Relaxed structures: Si0.09375Ge0.8125Sn0.09375/Si0.59375Ge0.28125Sn0.125 on Si0.875Sn0.125(001)

Each layer is strained to the substrate's lattice, and an alloy is one quasirandom cell.

Bulk Si0.09375Ge0.8125Sn0.09375, strained in its (001) plane (26 Ge, 3 Si and 3 Sn atoms), relaxed in r2SCAN+rVV10:
32
Lattice="7.8758 0 0 0 7.8758 0 0 0 11.6519" pbc="T T T"
Ge 3.951 3.984 0.763
Ge 7.864 3.96 0.785
Si 3.927 7.836 0.768
Ge 0.014 7.86 0.794
Si 5.902 3.943 2.186
Ge 1.974 3.957 2.208
Ge 2.003 7.855 2.168
Ge 5.876 7.87 2.154
Ge 1.976 1.94 3.601
Ge 5.898 1.971 3.579
Ge 1.973 5.934 3.608
Ge 5.902 5.903 3.588
Ge 3.941 1.928 5.039
Ge 7.871 1.925 5.033
Ge 0.013 5.944 5.012
Ge 3.924 5.941 5.019
Ge 3.911 3.947 6.353
Ge 0.027 3.951 6.36
Ge 0.013 7.851 6.544
Ge 3.924 7.857 6.539
Sn 5.899 4.032 7.922
Ge 5.903 7.791 7.949
Sn 1.977 3.938 8.021
Ge 1.973 7.868 8.042
Sn 5.904 1.896 9.548
Ge 1.976 1.888 9.573
Ge 2.001 5.984 9.585
Ge 5.871 5.991 9.568
Ge 7.869 5.934 10.974
Si 3.941 5.959 10.999
Ge 3.862 1.924 11.085
Ge 0.079 1.952 11.061

Bulk Si0.59375Ge0.28125Sn0.125, strained in its (001) plane (9 Ge, 19 Si and 4 Sn atoms), relaxed in r2SCAN+rVV10:
32
Lattice="7.8758 0 0 0 7.8758 0 0 0 11.3315" pbc="T T T"
Sn 3.947 3.989 0.719
Si 3.949 7.801 0.726
Ge -0.001 4.052 0.883
Si 0.002 7.768 0.865
Si 2.006 7.834 2.14
Si 5.881 7.785 2.134
Si 1.932 3.967 2.268
Si 5.951 4.01 2.26
Si 2.066 1.939 3.468
Ge 5.814 1.94 3.473
Si 1.972 5.928 3.597
Si 5.904 5.924 3.597
Si 3.906 1.945 4.926
Si 3.953 5.937 4.902
Si 7.857 5.924 4.945
Sn 0.032 1.964 4.991
Ge 3.919 3.978 6.288
Si 3.944 7.846 6.267
Si 0.006 4.087 6.42
Si 7.857 7.739 6.39
Ge 1.985 7.723 7.648
Si 1.976 4.104 7.708
Ge 5.882 7.86 7.724
Ge 5.888 3.953 7.785
Si 5.851 1.939 9.108
Sn 2.025 1.974 9.073
Si 1.994 5.92 9.197
Ge 5.879 5.936 9.233
Si 3.901 6.018 10.549
Ge 4.046 1.84 10.628
Sn 7.777 1.952 10.74
Ge 0.036 5.939 10.652

A superlattice of the two layers (51 Ge, 36 Si and 9 Sn atoms), relaxed in r2SCAN:
96
Lattice="7.8758 0 0 0 7.8758 0 0 0 34.475" pbc="T T T"
Si 3.937 0.006 0.653
Ge 3.963 3.918 0.699
Ge 7.845 4.044 0.793
Ge -0.001 7.758 0.791
Ge 2.027 7.867 2.109
Ge 5.848 7.853 2.12
Ge 1.987 3.942 2.169
Si 5.885 3.951 2.175
Ge 1.968 1.933 3.578
Ge 5.905 1.962 3.551
Ge 2.009 5.937 3.565
Ge 5.864 5.903 3.585
Ge 3.941 1.921 5.017
Ge 7.87 1.92 5.026
Ge 0.021 5.949 4.968
Ge 3.914 5.94 5.041
Ge 0.031 3.96 6.347
Ge 3.908 3.932 6.356
Ge 0.016 7.842 6.541
Ge 3.922 7.863 6.55
Sn 5.901 4.032 7.926
Sn 1.976 3.934 8.031
Ge 5.905 7.792 7.965
Ge 1.971 7.87 8.06
Ge 1.978 1.89 9.6
Sn 5.904 1.901 9.573
Ge 2.006 5.981 9.608
Ge 5.867 5.987 9.59
Ge 7.87 5.928 10.999
Si 3.941 5.964 11.04
Ge 3.862 1.921 11.13
Ge 0.082 1.961 11.09
Ge 3.95 3.989 12.466
Ge 7.869 3.961 12.484
Si 3.924 7.833 12.489
Ge 0.017 7.862 12.463
Si 5.907 3.944 13.889
Ge 1.974 3.966 13.926
Ge 1.974 7.847 13.883
Ge 5.905 7.874 13.853
Ge 1.964 1.944 15.316
Ge 5.915 1.976 15.294
Ge 5.938 5.903 15.291
Ge 1.943 5.932 15.356
Ge 3.943 1.865 16.727
Ge 3.954 6.022 16.683
Ge 7.875 1.947 16.786
Ge 7.866 5.931 16.819
Si 7.871 0.01 18.222
Sn 3.934 3.972 18.201
Si 3.947 7.852 18.188
Ge 0.006 3.929 18.25
Si 1.981 7.859 19.56
Si 5.899 7.851 19.556
Si 1.902 3.958 19.709
Si 5.977 3.966 19.68
Si 2.06 1.942 20.921
Ge 5.819 1.949 20.955
Si 1.941 5.939 21.015
Si 5.931 5.931 20.976
Si 3.959 5.941 22.295
Si 3.899 1.947 22.383
Si 7.847 5.931 22.386
Sn 0.04 1.965 22.462
Ge 3.918 3.993 23.725
Si 3.945 7.836 23.705
Si 7.855 7.736 23.849
Si 0.004 4.097 23.874
Ge 1.988 7.717 25.103
Ge 5.886 3.957 25.243
Si 1.977 4.113 25.16
Ge 5.878 7.857 25.182
Sn 2.024 1.977 26.533
Si 5.85 1.938 26.574
Si 1.994 5.919 26.661
Ge 5.88 5.937 26.702
Si 3.898 6.014 28.016
Ge 4.045 1.838 28.102
Ge 0.04 5.937 28.128
Sn 7.778 1.949 28.221
Sn 3.949 3.993 29.528
Si 3.946 7.791 29.532
Ge 7.874 4.055 29.706
Si 0.006 7.759 29.687
Si 5.872 7.764 30.949
Si 2.017 7.826 30.968
Si 1.94 3.964 31.088
Si 5.945 4.026 31.088
Si 2.077 1.938 32.293
Ge 5.802 1.931 32.255
Si 1.987 5.916 32.436
Si 5.894 5.928 32.466
Si 3.928 1.94 33.744
Sn 0.01 1.945 33.765
Si 0.004 5.921 33.783
Si 3.936 5.922 33.805
